Relaxed structures from a DFT study of O in place of N at the 180° domain wall on (10-10) in wurtzite AlN

They can include metastable forms and reference structures, such as a clean host or a free molecule. Learned potentials proposed many of the starting structures, and made any amorphous part.

The defect with the wall at one place (Al108N107O, charge +1), relaxed in r2SCAN+rVV10:
216
Lattice="9.8285 0 0 0 9.4973 0 -0.001 1.5844 24.7418" pbc="T T T"
N 2.661 2.287 0.949
N 7.576 2.287 0.949
N 2.661 5.453 0.949
N 7.576 5.453 0.949
N 2.661 8.619 0.949
N 7.576 8.619 0.949
Al 4.59 2.287 0.961
Al 9.504 2.287 0.961
Al 4.59 5.453 0.961
Al 9.504 5.453 0.961
Al 4.59 8.619 0.961
Al 9.504 8.619 0.961
N 0.22 0.704 1.848
Al 2.116 0.705 1.838
N 5.134 0.705 1.849
Al 7.03 0.705 1.838
N 0.22 3.87 1.848
Al 2.116 3.87 1.838
N 5.134 3.87 1.849
Al 7.03 3.87 1.838
N 0.22 7.036 1.848
Al 2.116 7.036 1.838
N 5.134 7.036 1.848
Al 7.03 7.036 1.838
N 2.672 0.705 3.673
Al 4.574 0.705 3.68
N 7.586 0.705 3.672
Al 9.488 0.705 3.68
N 2.672 3.871 3.672
Al 4.574 3.871 3.68
N 7.586 3.87 3.672
Al 9.488 3.87 3.68
N 2.672 7.036 3.672
Al 4.574 7.036 3.68
N 7.586 7.036 3.672
Al 9.488 7.036 3.68
N 0.215 2.288 4.589
Al 2.116 2.288 4.578
N 5.129 2.288 4.589
Al 7.03 2.288 4.578
N 0.215 5.453 4.59
Al 2.116 5.454 4.578
N 5.129 5.453 4.589
Al 7.031 5.454 4.578
N 0.215 8.619 4.59
Al 2.116 8.619 4.579
N 5.129 8.619 4.589
Al 7.031 8.619 4.578
N 2.677 2.288 6.413
Al 4.573 2.288 6.42
N 7.591 2.288 6.413
Al 9.487 2.288 6.42
N 2.677 5.454 6.414
Al 4.573 5.454 6.421
N 7.591 5.454 6.413
Al 9.487 5.454 6.42
N 2.677 8.619 6.414
Al 4.573 8.619 6.421
N 7.591 8.619 6.413
Al 9.487 8.619 6.421
N 0.204 0.705 7.313
Al 2.133 0.705 7.298
N 5.118 0.705 7.313
Al 7.046 0.705 7.297
N 0.204 3.871 7.313
Al 2.133 3.871 7.298
N 5.118 3.871 7.313
Al 7.046 3.871 7.297
N 0.203 7.036 7.314
Al 2.132 7.036 7.3
N 5.118 7.036 7.313
Al 7.046 7.037 7.298
Al 0.304 0.705 9.21
N 2.231 0.705 9.214
Al 5.218 0.705 9.211
N 7.147 0.705 9.213
Al 0.304 3.871 9.21
N 2.232 3.871 9.214
Al 5.218 3.871 9.211
N 7.147 3.871 9.213
Al 0.303 7.037 9.213
N 2.231 7.037 9.216
Al 5.218 7.037 9.212
N 7.146 7.037 9.214
Al 2.78 2.288 10.087
N 4.675 2.288 10.112
Al 7.691 2.288 10.087
N 9.588 2.288 10.113
Al 2.779 5.453 10.092
N 4.674 5.453 10.113
Al 7.691 5.454 10.09
N 9.588 5.452 10.114
Al 2.779 8.62 10.092
N 4.675 8.62 10.113
Al 7.691 8.62 10.09
N 9.588 8.621 10.114
Al 0.33 2.288 11.923
N 2.226 2.288 11.935
Al 5.237 2.288 11.93
N 7.138 2.288 11.935
Al 0.324 5.458 11.928
N 2.222 5.451 11.941
Al 5.237 5.456 11.931
N 7.14 5.453 11.938
Al 0.324 8.616 11.928
N 2.222 8.623 11.941
Al 5.237 8.618 11.931
N 7.14 8.621 11.938
Al 2.782 3.869 12.836
Al 7.687 3.87 12.83
Al 2.779 7.037 12.841
N 4.682 7.037 12.849
Al 7.69 7.037 12.84
Al 2.782 10.205 12.836
Al 7.687 10.204 12.83
N 4.684 3.871 12.854
N 9.593 3.862 12.858
N 9.596 7.037 12.854
N 4.684 10.203 12.854
N 9.594 10.212 12.858
Al 0.334 3.928 14.641
Al 0.334 10.146 14.641
N 2.209 3.857 14.685
Al 5.243 3.878 14.669
N 7.162 3.866 14.678
Al 0.324 7.037 14.671
N 2.223 7.037 14.679
Al 5.236 7.037 14.67
N 7.142 7.037 14.677
N 2.209 10.217 14.685
Al 5.243 10.196 14.669
N 7.162 10.209 14.678
Al 2.808 2.289 15.588
N 4.704 2.288 15.587
Al 7.614 2.289 15.588
O 9.573 2.289 15.587
N 9.594 5.444 15.593
Al 2.784 5.457 15.594
N 4.686 5.45 15.585
Al 7.688 5.461 15.595
Al 2.784 8.617 15.594
N 4.686 8.624 15.585
Al 7.688 8.613 15.595
N 9.594 8.629 15.593
N 2.209 2.288 17.395
Al 5.243 2.288 17.425
N 7.161 2.288 17.407
Al 0.329 5.461 17.424
N 2.227 5.454 17.414
Al 5.236 5.455 17.419
N 7.139 5.454 17.414
Al 0.329 8.613 17.424
N 2.227 8.62 17.414
Al 5.236 8.619 17.419
N 7.139 8.62 17.414
Al 0.335 2.289 17.485
Al 2.784 3.877 18.333
N 4.685 3.867 18.323
Al 7.688 3.88 18.337
N 9.594 3.869 18.313
Al 2.783 7.037 18.337
N 4.684 7.037 18.325
Al 7.69 7.037 18.337
N 9.595 7.037 18.325
Al 2.784 10.198 18.333
N 4.685 10.208 18.324
Al 7.688 10.194 18.337
N 9.594 10.205 18.314
N 2.222 3.87 20.147
N 2.222 10.204 20.148
Al 0.321 3.873 20.171
Al 5.234 3.871 20.167
N 7.139 3.871 20.151
Al 0.321 7.037 20.166
N 2.223 7.037 20.153
Al 5.234 7.037 20.165
N 7.138 7.037 20.154
Al 0.321 10.201 20.171
Al 5.234 10.203 20.167
N 7.139 10.204 20.151
Al 2.781 2.289 21.071
N 4.681 2.289 21.067
Al 7.693 2.289 21.072
N 9.594 2.289 21.063
Al 2.78 5.455 21.071
N 4.68 5.453 21.066
Al 7.692 5.455 21.072
N 9.593 5.454 21.064
Al 2.78 8.62 21.07
N 4.68 8.621 21.066
Al 7.692 8.619 21.072
N 9.593 8.621 21.064
Al 0.321 2.289 22.911
N 2.216 2.289 22.89
Al 5.235 2.289 22.912
N 7.131 2.289 22.891
Al 0.321 5.454 22.911
N 2.216 5.454 22.89
Al 5.234 5.454 22.911
N 7.131 5.454 22.892
Al 0.321 8.62 22.911
N 2.216 8.621 22.89
Al 5.234 8.62 22.911
N 7.131 8.621 22.892
Al 2.761 3.872 23.789
N 4.689 3.872 23.791
Al 7.674 3.872 23.79
N 9.603 3.871 23.79
Al 2.76 7.037 23.788
N 4.688 7.037 23.79
Al 7.674 7.037 23.789
N 9.603 7.037 23.789
Al 2.761 10.203 23.789
N 4.689 10.203 23.791
Al 7.674 10.203 23.79
N 9.602 10.203 23.789

The defect with the wall at one place (Al108N107O, charge +1), relaxed in r2SCAN+rVV10:
216
Lattice="9.8285 0 0 0 9.4973 0 -0.001 1.5844 24.7418" pbc="T T T"
N 2.676 2.287 0.959
Al 4.605 2.287 0.957
N 7.592 2.287 0.961
Al 9.52 2.287 0.957
N 2.676 5.452 0.957
Al 4.605 5.452 0.956
N 7.591 5.452 0.958
Al 9.519 5.452 0.955
N 2.676 8.618 0.957
Al 4.605 8.618 0.956
N 7.591 8.618 0.958
Al 9.519 8.618 0.955
Al 2.132 0.704 1.834
Al 7.044 0.703 1.836
Al 2.131 3.869 1.834
Al 7.044 3.87 1.836
Al 2.131 7.035 1.832
Al 7.042 7.035 1.832
N 0.235 0.702 1.859
N 5.148 0.703 1.857
N 0.235 3.871 1.859
N 5.148 3.87 1.857
N 0.235 7.035 1.858
N 5.147 7.035 1.857
N 2.683 0.703 3.682
Al 4.585 0.706 3.675
N 7.6 0.701 3.686
Al 9.498 0.708 3.672
N 2.683 3.871 3.682
Al 4.585 3.868 3.675
N 7.6 3.873 3.686
Al 9.498 3.865 3.672
N 2.684 7.035 3.679
Al 4.586 7.035 3.675
N 7.596 7.035 3.68
Al 9.493 7.035 3.667
N 0.227 2.287 4.598
Al 2.132 2.287 4.585
N 5.14 2.287 4.594
Al 7.043 2.287 4.586
N 0.229 5.462 4.602
Al 2.135 5.453 4.575
N 5.138 5.453 4.599
Al 7.041 5.455 4.581
N 0.229 8.609 4.602
Al 2.135 8.617 4.575
N 5.138 8.618 4.599
Al 7.04 8.616 4.581
N 2.68 2.287 6.421
Al 4.586 2.287 6.414
N 7.599 2.287 6.423
Al 9.498 2.287 6.415
Al 4.579 5.446 6.413
Al 9.488 5.396 6.385
N 2.66 5.458 6.423
N 7.613 5.468 6.43
N 2.66 8.613 6.423
Al 4.579 8.625 6.413
N 7.613 8.604 6.429
Al 9.488 8.675 6.385
N 0.228 0.695 7.337
Al 2.134 0.711 7.339
N 5.136 0.7 7.329
Al 7.038 0.707 7.338
N 0.228 3.879 7.337
Al 2.134 3.863 7.339
N 5.136 3.874 7.329
Al 7.038 3.867 7.338
O 0.249 7.036 7.331
Al 2.208 7.036 7.332
N 5.117 7.036 7.332
Al 7.014 7.036 7.333
N 7.613 7.036 9.141
N 2.683 0.704 9.159
Al 4.586 0.706 9.164
N 7.595 0.704 9.159
Al 9.493 0.711 9.169
N 2.683 3.87 9.159
Al 4.586 3.869 9.164
N 7.595 3.87 9.159
Al 9.493 3.863 9.169
N 2.661 7.036 9.152
Al 4.579 7.036 9.17
Al 9.487 7.036 9.23
N 0.227 2.287 10.07
Al 2.132 2.287 10.082
N 5.138 2.287 10.07
Al 7.039 2.287 10.082
Al 2.134 5.444 10.082
Al 7.038 5.448 10.078
N 0.228 5.455 10.058
N 5.137 5.457 10.069
N 0.228 8.617 10.059
Al 2.134 8.628 10.082
N 5.137 8.614 10.069
Al 7.038 8.624 10.078
N 2.684 2.287 11.899
Al 4.588 2.287 11.91
N 7.598 2.287 11.898
Al 9.501 2.287 11.911
N 2.683 5.454 11.896
Al 4.588 5.453 11.912
N 7.599 5.454 11.893
Al 9.501 5.451 11.915
N 2.683 8.618 11.896
Al 4.588 8.619 11.912
N 7.599 8.617 11.893
Al 9.501 8.621 11.915
N 0.228 3.871 12.81
Al 2.13 3.869 12.817
N 5.142 3.871 12.812
Al 7.042 3.87 12.816
N 0.227 7.036 12.808
Al 2.129 7.036 12.817
N 5.141 7.036 12.812
Al 7.041 7.036 12.816
N 0.228 10.201 12.81
Al 2.13 10.203 12.817
N 5.141 10.201 12.812
Al 7.042 10.202 12.816
N 2.691 3.871 14.637
N 7.606 3.871 14.635
N 2.691 7.036 14.636
N 7.605 7.036 14.635
N 2.691 10.201 14.637
N 7.606 10.201 14.635
Al 4.587 3.87 14.656
Al 9.501 3.87 14.656
Al 4.587 7.036 14.657
Al 9.501 7.036 14.656
Al 4.587 10.202 14.656
Al 9.501 10.202 14.656
N 0.219 2.287 15.534
Al 2.148 2.287 15.534
N 5.133 2.287 15.535
Al 7.061 2.287 15.534
N 0.219 5.453 15.535
Al 2.147 5.453 15.535
N 5.133 5.453 15.536
Al 7.061 5.453 15.534
N 0.219 8.619 15.535
Al 2.147 8.619 15.535
N 5.133 8.619 15.536
Al 7.061 8.619 15.534
Al 0.318 2.288 17.447
N 2.247 2.288 17.436
Al 5.233 2.288 17.448
N 7.161 2.288 17.435
Al 0.318 5.453 17.448
N 2.247 5.453 17.436
Al 5.233 5.453 17.448
N 7.161 5.453 17.436
Al 0.318 8.619 17.448
N 2.247 8.619 17.436
Al 5.233 8.619 17.448
N 7.161 8.619 17.436
Al 2.792 3.87 18.325
N 4.688 3.87 18.335
Al 7.707 3.87 18.325
N 9.603 3.87 18.335
Al 2.792 7.036 18.325
N 4.688 7.036 18.336
Al 7.707 7.036 18.325
N 9.603 7.036 18.335
Al 2.792 10.202 18.325
N 4.688 10.202 18.335
Al 7.707 10.202 18.325
N 9.603 10.202 18.335
Al 0.335 3.87 20.167
N 2.236 3.871 20.159
Al 5.249 3.871 20.167
N 7.15 3.871 20.159
Al 0.335 7.036 20.167
N 2.236 7.036 20.159
Al 5.249 7.036 20.167
N 7.15 7.036 20.159
Al 0.335 10.202 20.167
N 2.236 10.202 20.159
Al 5.249 10.202 20.167
N 7.15 10.202 20.159
Al 2.792 2.288 21.065
N 4.693 2.288 21.076
Al 7.706 2.288 21.065
N 9.608 2.288 21.076
Al 2.792 5.453 21.065
N 4.693 5.453 21.076
Al 7.706 5.453 21.065
N 9.608 5.453 21.076
Al 2.792 8.619 21.065
N 4.693 8.619 21.076
Al 7.706 8.619 21.065
N 9.607 8.619 21.076
Al 0.335 2.288 22.907
N 2.231 2.288 22.9
Al 5.249 2.288 22.907
N 7.145 2.288 22.9
Al 0.335 5.453 22.907
N 2.231 5.453 22.9
Al 5.249 5.453 22.907
N 7.146 5.453 22.901
Al 0.335 8.619 22.907
N 2.231 8.619 22.9
Al 5.249 8.619 22.907
N 7.145 8.619 22.9
Al 2.776 3.871 23.785
N 4.704 3.871 23.8
Al 7.689 3.871 23.786
N 9.619 3.871 23.801
Al 2.776 7.036 23.784
N 4.704 7.037 23.799
Al 7.689 7.036 23.784
N 9.619 7.036 23.799
Al 2.776 10.202 23.784
N 4.704 10.202 23.799
Al 7.689 10.202 23.784
N 9.618 10.202 23.799

The defect with the wall at one place (Al108N107O, charge +1), relaxed in r2SCAN+rVV10:
216
Lattice="9.8285 0 0 0 9.4973 0 -0.001 1.5844 24.7418" pbc="T T T"
N 2.662 2.288 0.951
Al 4.591 2.288 0.958
N 7.577 2.288 0.951
Al 9.505 2.288 0.958
N 2.662 5.454 0.95
Al 4.591 5.454 0.958
N 7.577 5.454 0.951
Al 9.505 5.454 0.958
N 2.662 8.619 0.951
Al 4.591 8.619 0.958
N 7.577 8.619 0.951
Al 9.505 8.619 0.958
N 0.221 0.705 1.85
Al 2.117 0.705 1.835
N 5.135 0.705 1.85
Al 7.031 0.705 1.835
Al 2.116 3.871 1.835
Al 7.031 3.871 1.835
Al 2.117 7.036 1.835
Al 7.031 7.036 1.835
N 0.221 3.871 1.85
N 5.135 3.871 1.85
N 0.221 7.036 1.85
N 5.135 7.036 1.85
N 2.672 0.705 3.674
Al 4.574 0.705 3.677
N 7.587 0.705 3.674
Al 9.488 0.705 3.677
N 2.672 3.871 3.674
Al 4.574 3.871 3.678
N 7.587 3.871 3.674
Al 9.488 3.871 3.678
N 2.672 7.036 3.674
Al 4.574 7.036 3.677
N 7.587 7.036 3.674
Al 9.488 7.036 3.678
N 0.215 2.288 4.591
Al 2.117 2.288 4.575
N 5.129 2.288 4.591
Al 7.031 2.288 4.574
N 0.215 5.454 4.592
Al 2.117 5.454 4.577
N 5.129 5.454 4.591
Al 7.031 5.454 4.575
N 0.215 8.619 4.591
Al 2.117 8.619 4.575
N 5.129 8.619 4.591
Al 7.031 8.619 4.574
N 2.677 2.289 6.415
Al 4.573 2.289 6.417
N 7.591 2.288 6.414
Al 9.487 2.288 6.417
N 2.676 5.454 6.417
Al 4.573 5.454 6.419
N 7.591 5.454 6.415
Al 9.487 5.454 6.419
N 2.677 8.619 6.415
Al 4.573 8.619 6.417
N 7.591 8.62 6.414
Al 9.487 8.62 6.416
N 0.205 0.705 7.314
Al 2.136 0.705 7.293
N 5.117 0.705 7.314
Al 7.045 0.705 7.292
N 0.203 3.87 7.316
Al 2.133 3.87 7.298
N 5.118 3.871 7.314
Al 7.046 3.871 7.295
N 0.203 7.038 7.316
Al 2.133 7.038 7.298
N 5.118 7.037 7.314
Al 7.046 7.037 7.295
Al 0.311 0.706 9.203
N 2.234 0.706 9.213
Al 5.218 0.705 9.209
N 7.147 0.706 9.211
Al 0.304 3.875 9.208
N 2.229 3.869 9.219
Al 5.219 3.873 9.21
N 7.149 3.87 9.214
Al 0.303 7.033 9.208
N 2.229 7.04 9.219
Al 5.219 7.035 9.21
N 7.149 7.038 9.214
Al 2.782 2.286 10.089
N 4.678 2.288 10.115
Al 7.689 2.288 10.082
N 9.588 2.279 10.12
Al 2.78 5.454 10.094
N 4.675 5.454 10.11
Al 7.691 5.454 10.093
N 9.589 5.454 10.116
Al 2.782 8.622 10.089
N 4.678 8.62 10.115
Al 7.689 8.621 10.083
N 9.588 8.63 10.12
Al 0.335 2.344 11.904
N 2.208 2.274 11.943
Al 5.244 2.295 11.931
N 7.16 2.283 11.936
Al 0.325 5.454 11.934
N 2.222 5.454 11.937
Al 5.237 5.454 11.932
N 7.141 5.454 11.935
Al 0.335 8.565 11.904
N 2.208 8.635 11.943
Al 5.244 8.613 11.931
N 7.16 8.625 11.936
N 4.684 3.868 12.843
N 4.684 7.041 12.843
Al 2.806 10.203 12.845
N 4.703 10.203 12.846
Al 7.612 10.203 12.845
O 9.573 10.203 12.845
Al 2.782 3.874 12.851
Al 7.686 3.879 12.852
N 9.593 3.862 12.851
Al 2.782 7.035 12.851
Al 7.686 7.03 12.852
N 9.593 7.047 12.851
Al 0.329 3.879 14.683
N 2.227 3.872 14.672
Al 5.235 3.873 14.678
N 7.139 3.872 14.672
Al 0.329 7.03 14.683
N 2.227 7.037 14.672
Al 5.235 7.036 14.678
N 7.139 7.037 14.672
Al 0.335 10.203 14.744
N 2.208 10.203 14.654
Al 5.242 10.203 14.684
N 7.161 10.203 14.665
Al 2.783 2.294 15.591
N 4.684 2.284 15.582
Al 7.687 2.298 15.596
N 9.593 2.287 15.572
Al 2.782 5.455 15.595
N 4.683 5.454 15.584
Al 7.689 5.455 15.596
N 9.595 5.454 15.584
Al 2.783 8.615 15.591
N 4.684 8.625 15.582
Al 7.688 8.611 15.596
N 9.593 8.622 15.572
Al 0.322 2.291 17.428
N 2.222 2.287 17.406
Al 5.235 2.289 17.424
N 7.139 2.288 17.41
Al 0.321 5.455 17.423
N 2.223 5.454 17.411
Al 5.235 5.455 17.422
N 7.138 5.454 17.413
Al 0.322 8.618 17.428
N 2.222 8.622 17.406
Al 5.235 8.621 17.424
N 7.139 8.621 17.41
Al 2.778 3.872 18.333
N 4.68 3.871 18.325
Al 7.69 3.873 18.335
N 9.593 3.871 18.323
Al 2.778 7.037 18.333
N 4.68 7.038 18.325
Al 7.69 7.036 18.335
N 9.593 7.038 18.323
Al 2.778 10.203 18.333
N 4.681 10.203 18.325
Al 7.691 10.203 18.334
N 9.594 10.203 18.321
Al 0.318 3.872 20.164
N 2.222 3.871 20.152
Al 5.232 3.872 20.164
N 7.136 3.871 20.153
Al 0.318 7.038 20.164
N 2.222 7.038 20.152
Al 5.232 7.038 20.164
N 7.136 7.038 20.153
Al 0.318 10.203 20.164
N 2.222 10.203 20.151
Al 5.232 10.203 20.164
N 7.137 10.203 20.152
Al 2.779 2.289 21.069
N 4.679 2.289 21.069
Al 7.692 2.289 21.069
N 9.593 2.289 21.067
Al 2.778 5.455 21.068
N 4.679 5.455 21.068
Al 7.692 5.455 21.069
N 9.593 5.455 21.067
Al 2.779 8.621 21.069
N 4.679 8.621 21.069
Al 7.692 8.62 21.069
N 9.593 8.621 21.067
Al 0.32 2.289 22.908
N 2.216 2.289 22.892
Al 5.234 2.289 22.908
N 7.131 2.289 22.893
Al 0.32 5.455 22.908
N 2.216 5.455 22.892
Al 5.234 5.455 22.908
N 7.13 5.455 22.893
Al 0.32 8.621 22.908
N 2.216 8.621 22.892
Al 5.234 8.621 22.908
N 7.131 8.621 22.893
Al 2.761 3.872 23.786
N 4.689 3.872 23.792
Al 7.675 3.872 23.787
N 9.603 3.872 23.791
Al 2.761 7.038 23.786
N 4.689 7.038 23.792
Al 7.675 7.038 23.787
N 9.603 7.038 23.791
Al 2.761 10.204 23.787
N 4.689 10.204 23.792
Al 7.675 10.204 23.787
N 9.603 10.204 23.792

The defect with the wall at one place (Al108N107O, charge +1), relaxed in r2SCAN+rVV10:
216
Lattice="9.8285 0 0 0 9.4973 0 -0.001 1.5844 24.7418" pbc="T T T"
N 2.663 2.288 0.951
Al 4.591 2.288 0.958
N 7.577 2.288 0.951
Al 9.506 2.288 0.958
N 2.663 5.453 0.951
Al 4.591 5.453 0.958
N 7.577 5.453 0.95
Al 9.506 5.453 0.957
N 2.663 8.619 0.951
Al 4.592 8.619 0.958
N 7.577 8.619 0.951
Al 9.506 8.619 0.958
N 0.222 0.705 1.85
Al 2.118 0.705 1.836
N 5.136 0.705 1.85
Al 7.032 0.705 1.836
N 0.222 3.871 1.85
Al 2.118 3.871 1.836
N 5.136 3.871 1.85
Al 7.032 3.871 1.836
N 0.222 7.036 1.85
Al 2.118 7.036 1.837
N 5.136 7.036 1.85
Al 7.032 7.036 1.836
N 2.674 0.705 3.675
Al 4.575 0.705 3.676
N 7.588 0.705 3.674
Al 9.489 0.705 3.675
N 2.674 3.871 3.675
Al 4.575 3.871 3.676
N 7.588 3.871 3.674
Al 9.489 3.871 3.676
N 2.674 7.036 3.675
Al 4.575 7.036 3.676
N 7.588 7.036 3.674
Al 9.489 7.036 3.676
N 0.217 2.288 4.59
Al 2.121 2.288 4.58
N 5.131 2.288 4.59
Al 7.035 2.288 4.578
N 0.217 5.454 4.591
Al 2.121 5.454 4.581
N 5.131 5.454 4.591
Al 7.035 5.454 4.579
N 0.217 8.619 4.59
Al 2.121 8.619 4.58
N 5.131 8.619 4.59
Al 7.035 8.619 4.578
N 2.674 2.288 6.418
Al 4.577 2.289 6.412
N 7.589 2.288 6.416
Al 9.492 2.289 6.41
N 2.673 5.454 6.421
Al 4.577 5.454 6.413
N 7.589 5.454 6.417
Al 9.492 5.454 6.413
N 2.674 8.619 6.418
Al 4.577 8.619 6.412
N 7.589 8.619 6.416
Al 9.492 8.619 6.41
N 0.219 0.705 7.332
Al 2.12 0.705 7.314
N 5.129 0.705 7.333
Al 7.029 0.705 7.31
N 0.217 3.87 7.336
Al 2.118 3.87 7.319
N 5.129 3.87 7.334
Al 7.03 3.872 7.314
N 0.217 7.038 7.336
Al 2.118 7.037 7.319
N 5.13 7.037 7.334
Al 7.03 7.036 7.314
N 7.593 0.705 9.15
Al 9.483 0.705 9.145
N 2.681 0.705 9.159
Al 4.58 0.705 9.158
N 2.676 3.867 9.163
Al 4.575 3.872 9.159
N 7.593 3.872 9.155
Al 9.486 3.876 9.155
N 2.676 7.041 9.163
Al 4.575 7.036 9.159
N 7.593 7.036 9.155
Al 9.486 7.032 9.155
Al 2.136 2.283 10.038
Al 7.052 2.288 10.026
Al 2.136 5.454 10.043
Al 7.045 5.454 10.037
Al 2.137 8.625 10.038
Al 7.052 8.62 10.026
N 0.197 2.281 10.06
N 5.126 2.288 10.059
N 0.204 5.454 10.059
N 5.118 5.454 10.053
N 0.197 8.627 10.06
N 5.126 8.62 10.058
Al 0.305 2.341 11.929
N 7.181 2.282 11.949
Al 0.305 8.568 11.93
N 7.181 8.626 11.949
N 2.204 2.274 11.968
Al 5.231 2.294 11.95
Al 0.305 5.454 11.956
N 2.23 5.454 11.959
Al 5.216 5.454 11.952
N 7.148 5.454 11.952
N 2.204 8.634 11.968
Al 5.231 8.614 11.95
Al 2.78 3.872 12.845
N 4.677 3.865 12.844
Al 7.686 3.88 12.846
Al 2.78 7.036 12.845
N 4.677 7.043 12.844
Al 7.686 7.028 12.846
Al 2.803 10.203 12.84
N 4.696 10.203 12.846
Al 7.618 10.203 12.841
O 9.567 10.203 12.846
N 9.584 3.865 12.858
N 9.584 7.043 12.858
Al 0.329 3.879 14.689
N 2.225 3.872 14.673
Al 5.235 3.873 14.681
N 7.136 3.871 14.671
Al 0.33 7.029 14.689
N 2.225 7.037 14.673
Al 5.235 7.036 14.682
N 7.136 7.037 14.671
N 2.209 10.203 14.657
Al 5.242 10.203 14.687
N 7.159 10.203 14.664
Al 0.34 10.203 14.755
Al 2.782 2.294 15.591
N 4.683 2.284 15.582
Al 7.685 2.298 15.595
N 9.592 2.287 15.573
Al 2.78 5.454 15.595
N 4.681 5.454 15.584
Al 7.687 5.454 15.594
N 9.593 5.454 15.586
Al 2.782 8.614 15.591
N 4.684 8.625 15.582
Al 7.685 8.611 15.595
N 9.592 8.622 15.573
Al 0.321 2.291 17.43
N 2.221 2.287 17.407
Al 5.234 2.288 17.425
N 7.138 2.288 17.409
Al 0.321 5.454 17.425
N 2.222 5.454 17.412
Al 5.234 5.454 17.422
N 7.137 5.454 17.412
Al 0.321 8.618 17.43
N 2.221 8.621 17.407
Al 5.234 8.62 17.425
N 7.138 8.621 17.41
Al 2.777 3.872 18.334
N 4.679 3.871 18.325
Al 7.689 3.873 18.335
N 9.592 3.871 18.324
Al 2.777 7.037 18.334
N 4.679 7.038 18.325
Al 7.689 7.036 18.335
N 9.592 7.038 18.324
Al 2.778 10.203 18.334
N 4.68 10.203 18.326
Al 7.69 10.203 18.334
N 9.594 10.203 18.322
Al 0.318 3.872 20.164
N 2.221 3.871 20.152
Al 5.232 3.872 20.164
N 7.136 3.871 20.153
Al 0.318 7.037 20.164
N 2.221 7.038 20.152
Al 5.232 7.038 20.164
N 7.136 7.038 20.153
Al 0.318 10.203 20.165
N 2.221 10.203 20.152
Al 5.232 10.203 20.165
N 7.136 10.203 20.152
Al 2.778 2.289 21.069
N 4.679 2.289 21.069
Al 7.692 2.289 21.069
N 9.593 2.289 21.068
Al 2.778 5.455 21.068
N 4.679 5.455 21.068
Al 7.692 5.455 21.069
N 9.593 5.455 21.067
Al 2.778 8.62 21.069
N 4.679 8.621 21.069
Al 7.692 8.62 21.069
N 9.593 8.62 21.068
Al 0.32 2.289 22.908
N 2.216 2.289 22.893
Al 5.234 2.289 22.909
N 7.131 2.289 22.893
Al 0.32 5.455 22.908
N 2.216 5.455 22.892
Al 5.234 5.455 22.908
N 7.131 5.455 22.893
Al 0.321 8.621 22.908
N 2.216 8.621 22.893
Al 5.235 8.62 22.909
N 7.131 8.621 22.893
Al 2.761 3.872 23.787
N 4.689 3.872 23.792
Al 7.675 3.872 23.787
N 9.603 3.872 23.791
Al 2.761 7.038 23.787
N 4.689 7.038 23.792
Al 7.675 7.038 23.787
N 9.604 7.038 23.791
Al 2.761 10.203 23.787
N 4.689 10.203 23.792
Al 7.675 10.203 23.787
N 9.604 10.203 23.792
